Relaxed structures from a DFT study of CH2N adsorbed on Al/Rh-terminated RhAl(110)

They can include metastable forms and reference structures, such as a clean host or a free molecule. Learned potentials proposed many of the starting structures, and made any amorphous part.

A slab (Al32CH2NRh32), relaxed in rev-vdW-DF2 with the first 32 atoms held:
68
Lattice="10.3569 0 0 -3.4523 9.7646 0 0 0 22.5" pbc="T T F"
Rh 0.863 1.221 6
Al 3.452 1.221 6
Rh 6.042 1.221 6
Al 8.631 1.221 6
Al 0 3.662 6
Rh 2.589 3.662 6
Al 5.178 3.662 6
Rh 7.768 3.662 6
Rh -0.863 6.103 6
Al 1.726 6.103 6
Rh 4.315 6.103 6
Al 6.905 6.103 6
Al -1.726 8.544 6
Rh 0.863 8.544 6
Al 3.452 8.544 6
Rh 6.042 8.544 6
Al 0 0 8.114
Rh 2.589 0 8.114
Al 5.178 0 8.114
Rh 7.768 0 8.114
Rh -0.863 2.441 8.114
Al 1.726 2.441 8.114
Rh 4.315 2.441 8.114
Al 6.905 2.441 8.114
Al -1.726 4.882 8.114
Rh 0.863 4.882 8.114
Al 3.452 4.882 8.114
Rh 6.042 4.882 8.114
Rh -2.589 7.324 8.114
Al 0 7.324 8.114
Rh 2.589 7.324 8.114
Al 5.179 7.324 8.114
Rh 0.859 1.21 10.199
Al 3.452 1.227 10.244
Rh 6.022 1.235 10.165
Al 8.631 1.213 10.234
Al 0.01 3.659 10.242
Rh 2.595 3.658 10.186
Al 5.172 3.66 10.244
Rh 7.774 3.657 10.186
Rh -0.874 6.111 10.195
Al 1.732 6.095 10.242
Rh 4.324 6.11 10.199
Al 6.897 6.086 10.236
Rh 0.87 8.54 10.186
Al 3.46 8.546 10.234
Rh 6.07 8.524 10.245
Al -1.712 8.557 10.235
Rh 2.596 0.004 12.232
Rh 7.676 0.065 12.208
Rh -0.856 2.424 12.248
Rh 0.886 4.866 12.245
Rh 6.041 4.875 12.232
Rh 2.608 7.322 12.248
Rh 4.311 2.445 12.262
Rh -2.448 7.224 12.282
Al 5.151 0.006 12.443
Al 6.89 2.465 12.444
Al -1.681 4.822 12.43
Al 0.072 7.301 12.43
Al 10.301 0.003 12.511
Al 1.729 2.438 12.455
Al 3.457 4.88 12.456
Al 5.157 7.374 12.513
N 6.55 8.186 13.632
C 7.45 7.553 14.423
H 7.172 6.609 14.903
H -2.109 8.134 14.899

A slab (Al32CH2NRh32), relaxed in rev-vdW-DF2 with the first 32 atoms held:
68
Lattice="10.3569 0 0 -3.4523 9.7646 0 0 0 22.5" pbc="T T F"
Rh 0.863 1.221 6
Al 3.452 1.221 6
Rh 6.042 1.221 6
Al 8.631 1.221 6
Al 0 3.662 6
Rh 2.589 3.662 6
Al 5.178 3.662 6
Rh 7.768 3.662 6
Rh -0.863 6.103 6
Al 1.726 6.103 6
Rh 4.315 6.103 6
Al 6.905 6.103 6
Al -1.726 8.544 6
Rh 0.863 8.544 6
Al 3.452 8.544 6
Rh 6.042 8.544 6
Al 0 0 8.114
Rh 2.589 0 8.114
Al 5.178 0 8.114
Rh 7.768 0 8.114
Rh -0.863 2.441 8.114
Al 1.726 2.441 8.114
Rh 4.315 2.441 8.114
Al 6.905 2.441 8.114
Al -1.726 4.882 8.114
Rh 0.863 4.882 8.114
Al 3.452 4.882 8.114
Rh 6.042 4.882 8.114
Rh -2.589 7.324 8.114
Al 0 7.324 8.114
Rh 2.589 7.324 8.114
Al 5.179 7.324 8.114
Rh 0.854 1.237 10.18
Al 3.451 1.225 10.227
Rh 6.055 1.211 10.183
Rh 2.592 3.682 10.224
Al 5.193 3.653 10.243
Rh 7.777 3.656 10.182
Rh -0.875 6.094 10.187
Al 1.713 6.097 10.237
Rh 4.286 6.101 10.22
Al 6.896 6.106 10.226
Rh 0.877 8.545 10.196
Al -1.737 8.555 10.239
Rh 6.028 8.551 10.181
Al 8.631 1.224 10.254
Al 0.002 3.67 10.253
Al 3.45 8.542 10.267
Rh 2.565 0.039 12.238
Rh 4.327 2.394 12.234
Rh 6.091 4.894 12.235
Rh 7.727 7.344 12.242
Rh -0.853 2.465 12.26
Rh 0.789 5.019 12.311
Rh 2.479 7.338 12.341
Rh 4.308 9.764 12.267
Al -0.005 0.02 12.419
Al 6.902 2.449 12.419
Al 1.732 2.478 12.409
Al 5.158 7.317 12.39
Al -0.114 7.411 12.391
Al 3.632 4.751 12.516
Al -1.725 4.911 12.465
Al 1.706 9.763 12.466
N 2.351 5.556 13.624
C 2.388 6.576 14.492
H 3.327 6.807 15.012
H 1.466 6.911 14.98
